Relaxed surfaces of InSc2Ga2 (P4/mbm)

Miller indices refer to the conventional cell with roughly a = 7.1 Å, c = 4.0 Å. A slab's termination, or an adsorbate's site, needn't be the most stable one. Unless it was free, the lattice is the bulk crystal's, which may come from another functional.

A (201) slab (16 Ga, 8 In and 16 Sc atoms), relaxed in r2SCAN:
40
Lattice="6.9444 0 0 0 10.7595 0 0 0 24.1906" pbc="T T F"
Ga 6.067 1.621 7.34
Ga 4.35 7.001 7.34
Sc 4.686 3.946 7.833
Sc 5.73 9.326 7.833
In 3.529 1.039 8.168
In 6.888 6.418 8.168
Ga 0.921 0.25 8.419
Ga 2.551 5.63 8.419
Sc 1.121 3.18 8.593
Sc 2.351 8.559 8.593
Ga 6.085 4.617 10.108
Ga 4.331 9.997 10.108
Sc 5.82 1.68 10.411
Sc 4.597 7.059 10.411
In 3.45 4.086 10.745
In 0.023 9.466 10.745
Sc 2.286 0.992 11.17
Sc 1.187 6.372 11.17
Ga 0.878 3.464 11.455
Ga 2.595 8.844 11.455
Ga 4.35 2.368 12.736
Ga 6.067 7.747 12.736
Sc 5.758 4.84 13.021
Sc 4.659 10.219 13.021
In 6.922 1.745 13.446
In 3.495 7.125 13.446
Sc 2.348 4.152 13.78
Sc 1.125 9.532 13.78
Ga 2.613 1.215 14.083
Ga 0.859 6.594 14.083
Sc 4.593 2.652 15.598
Sc 5.823 8.032 15.598
Ga 6.024 0.202 15.772
Ga 4.393 5.581 15.772
In 0.056 4.793 16.023
In 3.416 10.173 16.023
Sc 1.214 1.885 16.358
Sc 2.258 7.265 16.358
Ga 2.595 4.21 16.851
Ga 0.878 9.59 16.851

A (211) slab (40 Ga, 20 In and 40 Sc atoms), relaxed in r2SCAN:
100
Lattice="10.6458 0 0 4.7583 15.0258 0 0 0 27.288" pbc="T T F"
In 0.217 0.411 7.643
Ga 3.929 3.038 8.193
Ga 11.607 10.544 8.196
Ga 11.174 4.948 8.3
Ga 8.282 12.475 8.323
Sc 6.179 4.685 8.456
Sc 13.875 12.149 8.464
Sc 3.124 0.198 8.674
In 6.19 1.538 8.729
Sc 10.793 7.703 8.706
In 3.21 9.019 8.679
Ga 5.897 13.022 8.683
Sc 9.139 2.7 8.838
Ga 8.812 5.538 8.779
Ga 5.467 7.426 8.782
Ga 13.133 14.91 8.774
Sc 6.166 10.207 8.855
Sc 3.121 5.618 9.118
Sc 10.85 13.132 9.168
In 1.569 2.784 9.726
In 9.24 10.29 9.668
Sc 7.741 7.572 10.603
Sc 0.077 0.03 10.81
Ga 5.003 0.205 10.817
Ga 12.692 7.724 10.794
Ga 5.413 5.888 10.854
Ga 13.149 13.383 10.876
Sc 4.603 3.09 11.171
In 7.734 4.362 11.194
Sc 10.759 5.495 11.179
Sc 12.299 10.611 11.167
In 4.8 11.875 11.187
Sc 7.84 13.028 11.221
Ga 10.366 8.45 11.433
Ga 2.692 0.919 11.465
Ga 9.991 2.767 11.489
Ga 7.061 10.288 11.466
Sc 7.636 1.018 11.641
Sc 4.675 8.549 11.611
In 3.153 5.729 12.377
In 10.866 13.239 12.401
Sc 1.665 2.929 13.212
Sc 9.364 10.444 13.221
Ga 6.579 3.051 13.313
Ga 7.025 8.677 13.327
Ga 3.633 10.569 13.306
Ga 9.983 1.167 13.374
Sc 6.208 5.939 13.63
In 9.257 7.156 13.595
Sc 12.341 8.404 13.626
Sc 4.666 0.893 13.658
Sc 13.937 13.454 13.662
In 6.376 14.702 13.693
Ga 11.537 5.665 13.914
Ga 4.296 3.781 13.975
Ga 12 11.289 13.982
Ga 8.608 13.181 13.962
Sc 9.209 3.903 14.076
Sc 6.268 11.414 14.067
In 7.721 1.103 14.911
In 4.766 8.619 14.887
Sc 3.238 5.814 15.647
Sc 10.958 13.309 15.677
Ga 11.529 4.065 15.799
Ga 8.182 5.913 15.823
Ga 8.571 11.569 15.822
Ga 5.267 13.408 15.855
Sc 10.761 1.337 16.109
In 3.14 2.471 16.094
Sc 6.271 3.742 16.117
Sc 7.792 8.829 16.067
In 10.833 9.983 16.101
Sc 13.98 11.247 16.121
Ga 5.462 0.944 16.434
Ga 13.129 8.475 16.412
Ga 5.872 6.627 16.471
Sc 10.797 6.802 16.478
Ga 13.586 14.134 16.494
Sc 7.891 14.286 16.685
In 9.305 4.048 17.562
In 6.393 11.568 17.62
Sc 4.782 8.726 18.12
Sc 7.753 1.214 18.17
Sc 1.736 4.132 18.45
Sc 9.466 11.65 18.433
Ga 2.062 1.294 18.509
Ga 2.5 6.948 18.514
Ga 10.165 14.432 18.507
In 4.685 5.294 18.559
Sc 7.75 6.634 18.614
Ga 9.736 8.836 18.605
In 12.423 12.839 18.609
Sc 4.84 14.155 18.582
Sc 4.695 2.147 18.832
Sc 12.404 9.709 18.824
Ga 10.346 1.884 18.988
Ga 7.351 9.383 18.965
Ga 6.945 3.794 19.095
Ga 4.026 11.314 19.092
In 10.657 6.421 19.645
